Relaxed structures from a DFT study of these cases:
- a 2-atom Bi cluster on Si(111), with one H on each top Si atom
- a single Bi adatom on Si(111), with one H on each top Si atom
- a 3-atom Bi cluster on Si(111), with one H on each top Si atom
- a 4-atom Bi cluster on Si(111), with one H on each top Si atom
- a 5-atom Bi cluster on Si(111), with one H on each top Si atom
- a 6-atom Bi cluster on Si(111), with one H on each top Si atom

They can include metastable forms and reference structures, such as a clean host or a free molecule. Learned potentials proposed many of the starting structures, and made any amorphous part.

A slab (Bi2H18Si54), relaxed in rev-vdW-DF2 with the first 27 atoms held:
74
Lattice="11.531 0 0 -5.7655 9.9861 0 0 0 28.5" pbc="T T F"
H 1.922 1.11 2
H 5.766 1.11 2
H 9.609 1.11 2
H 0 4.438 2
H 3.844 4.438 2
H 7.687 4.438 2
H -1.922 7.767 2
H 1.922 7.767 2
H 5.766 7.767 2
Si 1.922 1.11 3.496
Si 5.766 1.11 3.496
Si 9.609 1.11 3.496
Si 0 4.438 3.496
Si 3.844 4.438 3.496
Si 7.687 4.438 3.496
Si -1.922 7.767 3.496
Si 1.922 7.767 3.496
Si 5.766 7.767 3.496
Si 0 0 4.28
Si 3.844 0 4.28
Si 7.687 0 4.28
Si -1.922 3.329 4.28
Si 1.922 3.329 4.28
Si 5.766 3.329 4.28
Si -3.844 6.657 4.28
Si 0 6.657 4.28
Si 3.844 6.657 4.28
Si 0 0.001 6.637
Si 3.844 0 6.633
Si 7.688 0 6.637
Si -1.922 3.329 6.637
Si 1.921 3.329 6.637
Si 5.766 3.329 6.637
Si -3.844 6.657 6.637
Si 0 6.657 6.637
Si 3.844 6.657 6.638
Si -0.001 2.219 7.433
Si 3.844 2.218 7.426
Si 7.688 2.219 7.433
Si -1.922 5.548 7.433
Si 1.922 5.547 7.432
Si 5.765 5.548 7.435
Si -3.842 8.877 7.426
Si -0.001 8.877 7.427
Si 3.844 8.877 7.432
Si -0.001 2.22 9.792
Si 3.844 2.215 9.782
Si 7.687 2.219 9.792
Si -1.922 5.548 9.792
Si 1.92 5.547 9.79
Si 5.765 5.548 9.795
Si -3.84 8.879 9.782
Si -0.003 8.878 9.783
Si 3.843 8.878 9.791
Si 1.917 7.769 10.549
Si 1.922 1.109 10.556
Si 5.764 1.109 10.557
Si 9.609 1.11 10.563
Si 0 4.439 10.563
Si 3.842 4.431 10.552
Si 7.687 4.438 10.562
Si -1.922 7.768 10.557
Si 5.771 7.772 10.552
H 1.927 1.107 12.063
H 5.76 1.107 12.064
H 9.608 1.108 12.069
H 0.001 4.44 12.069
H 3.837 4.416 12.059
H 7.687 4.438 12.069
H -1.923 7.773 12.064
H 1.911 7.772 12.057
H 5.782 7.785 12.059
Bi 3.773 6.718 14.424
Bi 2.162 7.724 16.285

A slab (Bi3H18Si54, net moment 1 μB), relaxed in r2SCAN+rVV10 with the first 27 atoms held:
75
Lattice="11.531 0 0 -5.7655 9.9861 0 0 0 28.5" pbc="T T F"
H 1.922 1.11 2
H 5.766 1.11 2
H 9.609 1.11 2
H 0 4.438 2
H 3.844 4.438 2
H 7.687 4.438 2
H -1.922 7.767 2
H 1.922 7.767 2
H 5.766 7.767 2
Si 1.922 1.11 3.496
Si 5.766 1.11 3.496
Si 9.609 1.11 3.496
Si 0 4.438 3.496
Si 3.844 4.438 3.496
Si 7.687 4.438 3.496
Si -1.922 7.767 3.496
Si 1.922 7.767 3.496
Si 5.766 7.767 3.496
Si 0 0 4.28
Si 3.844 0 4.28
Si 7.687 0 4.28
Si -1.922 3.329 4.28
Si 1.922 3.329 4.28
Si 5.766 3.329 4.28
Si -3.844 6.657 4.28
Si 0 6.657 4.28
Si 3.844 6.657 4.28
Si 3.84 0.001 6.633
Si 7.685 0.002 6.633
Si 11.528 0.001 6.633
Si 1.918 3.33 6.633
Si 5.763 3.329 6.634
Si 9.605 3.33 6.635
Si -3.845 6.659 6.633
Si -0.002 6.658 6.631
Si 3.84 6.661 6.63
Si -0.006 2.222 7.427
Si 3.838 2.222 7.426
Si 7.681 2.22 7.433
Si -1.924 5.551 7.426
Si 1.918 5.551 7.424
Si 5.758 5.552 7.419
Si -3.849 8.879 7.428
Si -0.005 8.878 7.423
Si 3.838 8.88 7.427
Si -0.009 2.222 9.782
Si 3.833 2.224 9.781
Si 7.677 2.222 9.791
Si -1.926 5.553 9.781
Si 1.918 5.552 9.779
Si 5.753 5.556 9.769
Si -3.852 8.88 9.784
Si -0.009 8.877 9.777
Si 3.836 8.882 9.783
Si 5.749 1.109 10.546
Si -0.005 4.444 10.544
Si 3.837 4.444 10.55
Si 7.673 4.451 10.528
Si 1.911 7.773 10.548
Si 5.755 7.771 10.549
Si 1.91 1.115 10.551
Si 9.599 1.115 10.556
Si -1.932 7.772 10.552
H 1.908 1.119 12.047
H 5.733 1.096 12.044
H 0.007 4.445 12.042
H 3.838 4.449 12.046
H 7.658 4.476 12.024
H -1.929 7.774 12.049
H 1.906 7.774 12.044
H 5.753 7.763 12.046
H 9.604 1.11 12.052
Bi 7.329 2.68 14.428
Bi -2.117 4.857 14.48
Bi 6.877 5.168 15.772

A slab (Bi3H18Si54, net moment 1 μB), relaxed in r2SCAN+rVV10 with the first 27 atoms held:
75
Lattice="11.531 0 0 -5.7655 9.9861 0 0 0 28.5" pbc="T T F"
H 1.922 1.11 2
H 5.766 1.11 2
H 9.609 1.11 2
H 0 4.438 2
H 3.844 4.438 2
H 7.687 4.438 2
H -1.922 7.767 2
H 1.922 7.767 2
H 5.766 7.767 2
Si 1.922 1.11 3.496
Si 5.766 1.11 3.496
Si 9.609 1.11 3.496
Si 0 4.438 3.496
Si 3.844 4.438 3.496
Si 7.687 4.438 3.496
Si -1.922 7.767 3.496
Si 1.922 7.767 3.496
Si 5.766 7.767 3.496
Si 0 0 4.28
Si 3.844 0 4.28
Si 7.687 0 4.28
Si -1.922 3.329 4.28
Si 1.922 3.329 4.28
Si 5.766 3.329 4.28
Si -3.844 6.657 4.28
Si 0 6.657 4.28
Si 3.844 6.657 4.28
Si -0.001 0 6.631
Si 7.686 -0.001 6.632
Si -1.921 3.33 6.628
Si 1.919 3.329 6.626
Si 5.765 3.329 6.63
Si 0 6.66 6.631
Si 3.844 6.658 6.631
Si 7.686 6.658 6.631
Si -1.92 9.985 6.632
Si -0.002 2.22 7.412
Si 3.839 2.22 7.406
Si 7.689 2.221 7.409
Si -1.923 5.548 7.41
Si 1.921 5.546 7.409
Si 5.764 5.548 7.416
Si -3.845 8.878 7.413
Si 0.001 8.876 7.426
Si 3.843 8.877 7.416
Si -0.002 2.22 9.765
Si 3.837 2.222 9.755
Si 7.689 2.222 9.759
Si -1.923 5.546 9.763
Si 1.922 5.545 9.759
Si 5.764 5.548 9.77
Si -3.848 8.88 9.766
Si 0.003 8.878 9.786
Si 3.842 8.877 9.77
Si 1.919 1.113 10.525
Si 5.762 1.124 10.507
Si 9.607 1.111 10.525
Si -0.001 4.44 10.522
Si 3.841 4.436 10.524
Si 7.686 4.438 10.526
Si -1.928 7.765 10.517
Si 1.926 7.758 10.529
Si 5.764 7.768 10.528
H 1.92 1.115 12.022
H 9.612 1.119 12.023
H 5.751 1.177 12.005
H 0 4.445 12.02
H 3.836 4.429 12.021
H 7.69 4.433 12.023
H -1.949 7.748 12.018
H 1.943 7.73 12.025
H 5.766 7.77 12.025
Bi 7.182 0.119 14.411
Bi 4.344 1.105 14.631
Bi -0.784 8.298 14.689

A slab (Bi3H18Si54, net moment 1 μB), relaxed in r2SCAN+rVV10 with the first 27 atoms held:
75
Lattice="11.531 0 0 -5.7655 9.9861 0 0 0 28.5" pbc="T T F"
H 1.922 1.11 2
H 5.766 1.11 2
H 9.609 1.11 2
H 0 4.438 2
H 3.844 4.438 2
H 7.687 4.438 2
H -1.922 7.767 2
H 1.922 7.767 2
H 5.766 7.767 2
Si 1.922 1.11 3.496
Si 5.766 1.11 3.496
Si 9.609 1.11 3.496
Si 0 4.438 3.496
Si 3.844 4.438 3.496
Si 7.687 4.438 3.496
Si -1.922 7.767 3.496
Si 1.922 7.767 3.496
Si 5.766 7.767 3.496
Si 0 0 4.28
Si 3.844 0 4.28
Si 7.687 0 4.28
Si -1.922 3.329 4.28
Si 1.922 3.329 4.28
Si 5.766 3.329 4.28
Si -3.844 6.657 4.28
Si 0 6.657 4.28
Si 3.844 6.657 4.28
Si -0.001 0 6.631
Si 3.844 0.003 6.632
Si 7.687 0 6.631
Si -1.923 3.33 6.627
Si 1.924 3.329 6.632
Si 5.763 3.328 6.632
Si -3.844 6.657 6.627
Si -0.001 6.658 6.63
Si 3.843 6.658 6.631
Si -0.003 2.222 7.408
Si 3.843 2.22 7.428
Si 7.687 2.22 7.409
Si -1.924 5.548 7.411
Si 1.92 5.548 7.414
Si 5.766 5.549 7.409
Si -3.844 8.874 7.407
Si -0.001 8.877 7.414
Si 3.843 8.877 7.415
Si -0.005 2.222 9.758
Si 3.842 2.221 9.789
Si 7.689 2.22 9.76
Si -1.924 5.548 9.763
Si 1.919 5.55 9.768
Si 5.766 5.551 9.76
Si -3.845 8.873 9.757
Si -0.001 8.875 9.767
Si 3.843 8.878 9.77
Si 1.909 1.104 10.509
Si 5.773 1.108 10.524
Si 9.608 1.113 10.524
Si -0.004 4.44 10.523
Si 3.845 4.449 10.525
Si 7.684 4.439 10.521
Si -1.925 7.766 10.523
Si 1.921 7.768 10.528
Si 5.766 7.768 10.524
H 1.864 1.076 12.008
H 5.806 1.099 12.021
H 9.611 1.119 12.021
H -0.011 4.442 12.021
H 7.68 4.437 12.019
H 3.854 4.483 12.022
H -1.927 7.761 12.021
H 1.918 7.767 12.025
H 5.774 7.768 12.021
Bi 3.094 0.056 14.548
Bi 1.657 2.708 14.52
Bi 4.514 2.54 14.602

A slab (Bi3H18Si54, net moment 1 μB), relaxed in r2SCAN+rVV10 with the first 27 atoms held:
75
Lattice="11.531 0 0 -5.7655 9.9861 0 0 0 28.5" pbc="T T F"
H 1.922 1.11 2
H 5.766 1.11 2
H 9.609 1.11 2
H 0 4.438 2
H 3.844 4.438 2
H 7.687 4.438 2
H -1.922 7.767 2
H 1.922 7.767 2
H 5.766 7.767 2
Si 1.922 1.11 3.496
Si 5.766 1.11 3.496
Si 9.609 1.11 3.496
Si 0 4.438 3.496
Si 3.844 4.438 3.496
Si 7.687 4.438 3.496
Si -1.922 7.767 3.496
Si 1.922 7.767 3.496
Si 5.766 7.767 3.496
Si 0 0 4.28
Si 3.844 0 4.28
Si 7.687 0 4.28
Si -1.922 3.329 4.28
Si 1.922 3.329 4.28
Si 5.766 3.329 4.28
Si -3.844 6.657 4.28
Si 0 6.657 4.28
Si 3.844 6.657 4.28
Si -0.001 0 6.631
Si 3.843 0 6.631
Si 7.686 0.001 6.631
Si 1.923 3.33 6.627
Si 5.765 3.329 6.631
Si 9.607 3.329 6.632
Si -3.844 6.658 6.631
Si -0.001 6.658 6.631
Si 3.844 6.656 6.627
Si 0.002 2.222 7.407
Si 3.842 2.22 7.412
Si 7.684 2.221 7.418
Si -1.923 5.548 7.416
Si 1.921 5.548 7.41
Si 5.764 5.549 7.413
Si -3.845 8.877 7.415
Si -0.001 8.877 7.416
Si 3.842 8.873 7.407
Si 0.003 2.223 9.757
Si 3.84 2.221 9.766
Si 7.683 2.221 9.773
Si -1.924 5.549 9.771
Si 1.922 5.548 9.762
Si 5.763 5.55 9.767
Si -3.846 8.878 9.77
Si -0.002 8.878 9.771
Si 3.842 8.872 9.757
Si 1.918 1.112 10.526
Si 5.759 1.112 10.527
Si 9.613 1.107 10.494
Si 0.001 4.44 10.523
Si 3.841 4.44 10.525
Si 7.683 4.442 10.529
Si -1.925 7.769 10.528
Si 1.921 7.766 10.524
Si 5.761 7.769 10.526
H 1.911 1.116 12.024
H 5.744 1.116 12.025
H 9.63 1.097 11.99
H 0.01 4.44 12.021
H 3.839 4.44 12.021
H 7.674 4.451 12.027
H -1.924 7.769 12.025
H 1.925 7.759 12.022
H 5.755 7.774 12.024
Bi 8.035 0.296 14.383
Bi 9.635 2.853 14.388
Bi 10.627 0.451 15.597

A slab (Bi3H18Si54, net moment 1 μB), relaxed in r2SCAN+rVV10 with the first 27 atoms held:
75
Lattice="11.531 0 0 -5.7655 9.9861 0 0 0 28.5" pbc="T T F"
H 1.922 1.11 2
H 5.766 1.11 2
H 9.609 1.11 2
H 0 4.438 2
H 3.844 4.438 2
H 7.687 4.438 2
H -1.922 7.767 2
H 1.922 7.767 2
H 5.766 7.767 2
Si 1.922 1.11 3.496
Si 5.766 1.11 3.496
Si 9.609 1.11 3.496
Si 0 4.438 3.496
Si 3.844 4.438 3.496
Si 7.687 4.438 3.496
Si -1.922 7.767 3.496
Si 1.922 7.767 3.496
Si 5.766 7.767 3.496
Si 0 0 4.28
Si 3.844 0 4.28
Si 7.687 0 4.28
Si -1.922 3.329 4.28
Si 1.922 3.329 4.28
Si 5.766 3.329 4.28
Si -3.844 6.657 4.28
Si 0 6.657 4.28
Si 3.844 6.657 4.28
Si 0.001 0.001 6.631
Si 3.844 0 6.629
Si 7.685 0.001 6.628
Si -1.922 3.329 6.631
Si 1.921 3.329 6.631
Si 5.766 3.329 6.63
Si -3.845 6.658 6.632
Si 0 6.657 6.631
Si 3.844 6.656 6.631
Si -0.001 2.22 7.415
Si 3.843 2.219 7.41
Si 7.687 2.219 7.413
Si -1.923 5.548 7.414
Si 1.921 5.548 7.415
Si 5.765 5.546 7.416
Si -3.842 8.878 7.414
Si 0 8.877 7.414
Si 3.84 8.879 7.404
Si -0.002 2.22 9.769
Si 3.843 2.219 9.763
Si 7.687 2.219 9.767
Si -1.923 5.548 9.767
Si 1.92 5.549 9.769
Si 5.763 5.545 9.771
Si -3.842 8.879 9.768
Si 0 8.877 9.767
Si 3.837 8.88 9.753
Si 1.921 1.113 10.525
Si 5.764 1.111 10.524
Si 9.608 1.108 10.526
Si -0.002 4.439 10.528
Si 3.839 4.436 10.525
Si 7.688 4.438 10.527
Si -1.922 7.767 10.526
Si 1.922 7.768 10.526
Si 5.758 7.772 10.498
H 1.926 1.12 12.023
H 5.761 1.113 12.021
H 9.607 1.1 12.023
H -0.003 4.44 12.024
H 3.833 4.427 12.024
H 7.694 4.431 12.024
H -1.915 7.766 12.024
H 1.93 7.773 12.023
H 5.741 7.787 11.995
Bi 5.778 5.989 14.404
Bi -4.244 8.6 14.436
Bi 4.707 8.333 15.655

A slab (Bi3H18Si54, net moment 1 μB), relaxed in PBEsol with the first 27 atoms held:
75
Lattice="11.531 0 0 -5.7655 9.9861 0 0 0 28.5" pbc="T T F"
H 1.922 1.11 2
H 5.766 1.11 2
H 9.609 1.11 2
H 0 4.438 2
H 3.844 4.438 2
H 7.687 4.438 2
H -1.922 7.767 2
H 1.922 7.767 2
H 5.766 7.767 2
Si 1.922 1.11 3.496
Si 5.766 1.11 3.496
Si 9.609 1.11 3.496
Si 0 4.438 3.496
Si 3.844 4.438 3.496
Si 7.687 4.438 3.496
Si -1.922 7.767 3.496
Si 1.922 7.767 3.496
Si 5.766 7.767 3.496
Si 0 0 4.28
Si 3.844 0 4.28
Si 7.687 0 4.28
Si -1.922 3.329 4.28
Si 1.922 3.329 4.28
Si 5.766 3.329 4.28
Si -3.844 6.657 4.28
Si 0 6.657 4.28
Si 3.844 6.657 4.28
Si 0.001 0 6.626
Si 7.687 -0.001 6.627
Si -1.921 3.328 6.624
Si 1.918 3.328 6.621
Si 5.765 3.329 6.624
Si -3.844 6.658 6.626
Si 0.002 6.66 6.626
Si 3.844 6.657 6.625
Si -1.917 9.983 6.627
Si -0.001 2.218 7.41
Si 3.84 2.219 7.396
Si 7.689 2.22 7.404
Si -1.92 5.548 7.403
Si 1.922 5.545 7.402
Si 5.766 5.547 7.407
Si -3.841 8.877 7.409
Si 0.004 8.876 7.422
Si 3.845 8.877 7.408
Si 3.839 2.222 9.739
Si 1.924 5.544 9.747
Si -0.001 2.217 9.76
Si 7.688 2.221 9.75
Si -1.92 5.543 9.75
Si 5.766 5.547 9.755
Si -3.844 8.88 9.758
Si 0.01 8.88 9.777
Si 3.846 8.876 9.756
Si 1.925 1.113 10.516
Si 5.76 1.124 10.503
Si 9.605 1.108 10.516
Si 0.003 4.438 10.509
Si 3.844 4.435 10.508
Si 7.689 4.438 10.51
Si -1.921 7.763 10.5
Si 1.932 7.758 10.517
Si 5.768 7.766 10.513
H 1.95 1.115 12.027
H 9.598 1.107 12.026
H 5.727 1.181 12.023
H 0.003 4.446 12.017
H 3.841 4.425 12.016
H 7.692 4.436 12.017
H -1.929 7.747 12.023
H 1.949 7.74 12.027
H 5.767 7.766 12.021
Bi 1.28 9.949 14.17
Bi 4.265 1.018 14.472
Bi -0.94 8.204 14.491

A slab (Bi3H18Si54, net moment 1 μB), relaxed in rev-vdW-DF2 with the first 27 atoms held:
75
Lattice="11.531 0 0 -5.7655 9.9861 0 0 0 28.5" pbc="T T F"
H 1.922 1.11 2
H 5.766 1.11 2
H 9.609 1.11 2
H 0 4.438 2
H 3.844 4.438 2
H 7.687 4.438 2
H -1.922 7.767 2
H 1.922 7.767 2
H 5.766 7.767 2
Si 1.922 1.11 3.496
Si 5.766 1.11 3.496
Si 9.609 1.11 3.496
Si 0 4.438 3.496
Si 3.844 4.438 3.496
Si 7.687 4.438 3.496
Si -1.922 7.767 3.496
Si 1.922 7.767 3.496
Si 5.766 7.767 3.496
Si 0 0 4.28
Si 3.844 0 4.28
Si 7.687 0 4.28
Si -1.922 3.329 4.28
Si 1.922 3.329 4.28
Si 5.766 3.329 4.28
Si -3.844 6.657 4.28
Si 0 6.657 4.28
Si 3.844 6.657 4.28
Si 0 0 6.636
Si 7.688 -0.001 6.638
Si -1.921 3.329 6.633
Si 1.919 3.328 6.631
Si 5.765 3.329 6.636
Si -3.844 6.657 6.637
Si 0.001 6.659 6.637
Si 3.845 6.657 6.637
Si -1.919 9.984 6.638
Si -0.001 2.22 7.429
Si 3.84 2.22 7.421
Si 7.69 2.221 7.426
Si -1.921 5.547 7.427
Si 1.922 5.545 7.425
Si 5.766 5.547 7.433
Si -3.843 8.877 7.43
Si 0.003 8.876 7.442
Si 3.845 8.877 7.432
Si 0 2.219 9.787
Si 3.839 2.221 9.775
Si 7.691 2.221 9.781
Si -1.921 5.544 9.784
Si 1.924 5.544 9.78
Si 5.766 5.547 9.793
Si -3.846 8.879 9.789
Si 0.007 8.878 9.806
Si 3.845 8.876 9.791
Si 5.763 1.123 10.539
Si -1.924 7.764 10.546
Si 1.922 1.113 10.556
Si 9.609 1.11 10.557
Si 0.002 4.439 10.554
Si 3.843 4.435 10.556
Si 7.689 4.437 10.558
Si 1.93 7.756 10.559
Si 5.767 7.767 10.561
H 5.747 1.174 12.048
H 1.926 1.115 12.064
H 9.612 1.116 12.065
H 0.003 4.443 12.062
H 3.838 4.428 12.063
H 7.693 4.433 12.065
H -1.94 7.746 12.058
H 1.949 7.731 12.064
H 5.768 7.769 12.068
Bi 7.124 0.064 14.427
Bi 4.277 1.088 14.651
Bi -0.87 8.261 14.713

A slab (Bi3H18Si54, net moment 1 μB), relaxed in PBEsol with the first 27 atoms held:
75
Lattice="11.531 0 0 -5.7655 9.9861 0 0 0 28.5" pbc="T T F"
H 1.922 1.11 2
H 5.766 1.11 2
H 9.609 1.11 2
H 0 4.438 2
H 3.844 4.438 2
H 7.687 4.438 2
H -1.922 7.767 2
H 1.922 7.767 2
H 5.766 7.767 2
Si 1.922 1.11 3.496
Si 5.766 1.11 3.496
Si 9.609 1.11 3.496
Si 0 4.438 3.496
Si 3.844 4.438 3.496
Si 7.687 4.438 3.496
Si -1.922 7.767 3.496
Si 1.922 7.767 3.496
Si 5.766 7.767 3.496
Si 0 0 4.28
Si 3.844 0 4.28
Si 7.687 0 4.28
Si -1.922 3.329 4.28
Si 1.922 3.329 4.28
Si 5.766 3.329 4.28
Si -3.844 6.657 4.28
Si 0 6.657 4.28
Si 3.844 6.657 4.28
Si 0 0 6.624
Si 3.844 0 6.626
Si 7.687 0 6.625
Si -1.922 3.329 6.625
Si 1.924 3.331 6.624
Si 5.765 3.329 6.625
Si -3.844 6.657 6.626
Si 0 6.657 6.626
Si 3.843 6.655 6.624
Si 0.002 2.221 7.401
Si 3.844 2.219 7.408
Si 7.686 2.22 7.407
Si -1.922 5.547 7.408
Si 1.921 5.548 7.41
Si 5.766 5.548 7.409
Si -3.844 8.877 7.407
Si 0 8.877 7.408
Si 3.843 8.874 7.401
Si 0.003 2.221 9.746
Si 3.844 8.873 9.747
Si 3.842 2.22 9.757
Si 7.684 2.221 9.754
Si -1.922 5.547 9.757
Si 1.922 5.548 9.76
Si 5.765 5.549 9.758
Si -3.844 8.877 9.755
Si 0 8.877 9.757
Si 1.92 1.11 10.512
Si 5.765 1.11 10.514
Si 9.611 1.109 10.485
Si -0.001 4.436 10.514
Si 3.844 4.438 10.515
Si 7.688 4.439 10.515
Si -1.922 7.767 10.511
Si 1.923 7.77 10.515
Si 5.764 7.768 10.512
H 1.913 1.112 12.02
H 5.769 1.109 12.025
H 9.604 1.117 12.002
H -0.012 4.42 12.026
H 3.845 4.437 12.022
H 7.692 4.435 12.026
H -1.923 7.768 12.019
H 1.93 7.786 12.027
H 5.76 7.774 12.02
Bi 8.058 0.278 14.21
Bi 9.638 2.826 14.225
Bi 10.551 0.488 15.572

A slab (Bi3H18Si54, net moment 1 μB), relaxed in rev-vdW-DF2 with the first 27 atoms held:
75
Lattice="11.531 0 0 -5.7655 9.9861 0 0 0 28.5" pbc="T T F"
H 1.922 1.11 2
H 5.766 1.11 2
H 9.609 1.11 2
H 0 4.438 2
H 3.844 4.438 2
H 7.687 4.438 2
H -1.922 7.767 2
H 1.922 7.767 2
H 5.766 7.767 2
Si 1.922 1.11 3.496
Si 5.766 1.11 3.496
Si 9.609 1.11 3.496
Si 0 4.438 3.496
Si 3.844 4.438 3.496
Si 7.687 4.438 3.496
Si -1.922 7.767 3.496
Si 1.922 7.767 3.496
Si 5.766 7.767 3.496
Si 0 0 4.28
Si 3.844 0 4.28
Si 7.687 0 4.28
Si -1.922 3.329 4.28
Si 1.922 3.329 4.28
Si 5.766 3.329 4.28
Si -3.844 6.657 4.28
Si 0 6.657 4.28
Si 3.844 6.657 4.28
Si -0.001 0 6.637
Si 3.843 0 6.638
Si 7.686 0.001 6.638
Si 1.923 3.33 6.633
Si 5.764 3.33 6.637
Si 9.608 3.329 6.638
Si -3.844 6.658 6.638
Si -0.001 6.658 6.638
Si 3.844 6.656 6.633
Si 0.003 2.222 7.425
Si 3.842 2.22 7.43
Si 7.684 2.221 7.434
Si -1.923 5.548 7.434
Si 1.922 5.548 7.428
Si 5.765 5.549 7.432
Si -3.845 8.877 7.433
Si -0.001 8.877 7.434
Si 3.842 8.873 7.425
Si 0.003 2.223 9.78
Si 3.84 2.22 9.789
Si 7.683 2.222 9.794
Si -1.923 5.548 9.794
Si 1.922 5.548 9.785
Si 5.763 5.55 9.791
Si -3.846 8.878 9.793
Si -0.001 8.877 9.794
Si 3.842 8.872 9.78
Si 9.612 1.108 10.527
Si 1.918 1.112 10.561
Si 5.76 1.111 10.561
Si 0.001 4.44 10.557
Si 3.842 4.439 10.559
Si 7.684 4.442 10.562
Si -1.924 7.768 10.562
Si 1.922 7.766 10.558
Si 5.762 7.769 10.561
H 9.621 1.103 12.033
H 1.912 1.115 12.068
H 5.749 1.115 12.068
H 0.007 4.437 12.065
H 3.839 4.44 12.065
H 7.678 4.448 12.07
H -1.923 7.768 12.07
H 1.927 7.762 12.066
H 5.756 7.774 12.068
Bi 8.067 0.261 14.425
Bi 9.671 2.833 14.434
Bi 10.662 0.425 15.647

A slab (Bi4H18Si54), relaxed in r2SCAN+rVV10 with the first 27 atoms held:
76
Lattice="11.531 0 0 -5.7655 9.9861 0 0 0 28.5" pbc="T T F"
H 1.922 1.11 2
H 5.766 1.11 2
H 9.609 1.11 2
H 0 4.438 2
H 3.844 4.438 2
H 7.687 4.438 2
H -1.922 7.767 2
H 1.922 7.767 2
H 5.766 7.767 2
Si 1.922 1.11 3.496
Si 5.766 1.11 3.496
Si 9.609 1.11 3.496
Si 0 4.438 3.496
Si 3.844 4.438 3.496
Si 7.687 4.438 3.496
Si -1.922 7.767 3.496
Si 1.922 7.767 3.496
Si 5.766 7.767 3.496
Si 0 0 4.28
Si 3.844 0 4.28
Si 7.687 0 4.28
Si -1.922 3.329 4.28
Si 1.922 3.329 4.28
Si 5.766 3.329 4.28
Si -3.844 6.657 4.28
Si 0 6.657 4.28
Si 3.844 6.657 4.28
Si 0 0.001 6.631
Si 3.842 0.001 6.631
Si 7.686 0.001 6.627
Si 1.921 3.329 6.632
Si 5.765 3.328 6.63
Si 9.608 3.328 6.63
Si -3.844 6.659 6.632
Si -0.001 6.657 6.631
Si 3.843 6.657 6.631
Si -0.002 2.22 7.414
Si 3.843 2.22 7.414
Si 7.686 2.219 7.413
Si -1.924 5.546 7.412
Si 1.921 5.548 7.416
Si 5.765 5.546 7.412
Si -3.845 8.88 7.418
Si 0.001 8.878 7.408
Si 3.841 8.878 7.408
Si -0.002 2.221 9.768
Si 3.843 2.221 9.768
Si 7.686 2.217 9.767
Si -1.924 5.545 9.764
Si 1.921 5.548 9.771
Si 5.765 5.545 9.765
Si -3.845 8.881 9.774
Si 0.001 8.879 9.759
Si 3.839 8.879 9.758
Si 1.92 1.117 10.529
Si 5.763 1.109 10.526
Si 9.608 1.109 10.525
Si -0.003 4.44 10.528
Si 3.843 4.44 10.529
Si 7.686 4.435 10.526
Si -1.918 7.766 10.508
Si 1.92 7.769 10.524
Si 5.758 7.766 10.507
H 1.919 1.132 12.027
H 5.763 1.104 12.023
H 9.609 1.105 12.023
H -0.008 4.44 12.026
H 3.848 4.441 12.026
H 7.686 4.431 12.024
H -1.898 7.763 12.006
H 1.92 7.776 12.021
H 5.737 7.764 12.006
Bi -5.312 9.2 14.741
Bi -2.39 9.257 14.72
Bi 6.277 6.239 14.843
Bi -2.332 6.298 14.88

A slab (Bi4H18Si54), relaxed in r2SCAN+rVV10 with the first 27 atoms held:
76
Lattice="11.531 0 0 -5.7655 9.9861 0 0 0 28.5" pbc="T T F"
H 1.922 1.11 2
H 5.766 1.11 2
H 9.609 1.11 2
H 0 4.438 2
H 3.844 4.438 2
H 7.687 4.438 2
H -1.922 7.767 2
H 1.922 7.767 2
H 5.766 7.767 2
Si 1.922 1.11 3.496
Si 5.766 1.11 3.496
Si 9.609 1.11 3.496
Si 0 4.438 3.496
Si 3.844 4.438 3.496
Si 7.687 4.438 3.496
Si -1.922 7.767 3.496
Si 1.922 7.767 3.496
Si 5.766 7.767 3.496
Si 0 0 4.28
Si 3.844 0 4.28
Si 7.687 0 4.28
Si -1.922 3.329 4.28
Si 1.922 3.329 4.28
Si 5.766 3.329 4.28
Si -3.844 6.657 4.28
Si 0 6.657 4.28
Si 3.844 6.657 4.28
Si 0 0 6.623
Si 3.845 0 6.63
Si 7.688 0.002 6.627
Si 1.924 3.33 6.629
Si 5.766 3.329 6.629
Si 9.608 3.328 6.626
Si -3.844 6.657 6.629
Si 0.001 6.658 6.63
Si 3.844 6.657 6.63
Si 0.001 2.218 7.404
Si 3.845 2.219 7.415
Si 7.688 2.22 7.416
Si -1.921 5.545 7.411
Si 1.921 5.549 7.42
Si 5.765 5.547 7.417
Si -3.846 8.878 7.41
Si 0.003 8.878 7.415
Si 3.845 8.878 7.408
Si 0 2.215 9.75
Si 3.845 2.219 9.768
Si 7.688 2.221 9.768
Si -1.922 5.543 9.76
Si 1.922 5.549 9.775
Si 5.765 5.546 9.769
Si -3.847 8.877 9.759
Si 0.003 8.88 9.766
Si 3.846 8.879 9.756
Si 1.92 1.11 10.519
Si 5.767 1.111 10.531
Si 9.612 1.11 10.522
Si -0.001 4.429 10.518
Si 3.843 4.437 10.532
Si 7.689 4.44 10.531
Si -1.922 7.766 10.5
Si 1.928 7.773 10.524
Si 5.763 7.767 10.523
H 1.907 1.12 12.016
H 5.769 1.109 12.029
H 9.629 1.111 12.018
H -0.008 4.397 12.015
H 3.842 4.434 12.029
H 7.694 4.445 12.029
H -1.937 7.768 11.993
H 1.951 7.789 12.021
H 5.756 7.773 12.021
Bi -0.091 6.673 14.264
Bi -3.452 8.794 14.396
Bi -2.818 6.024 15.12
Bi -0.675 9.421 15.095
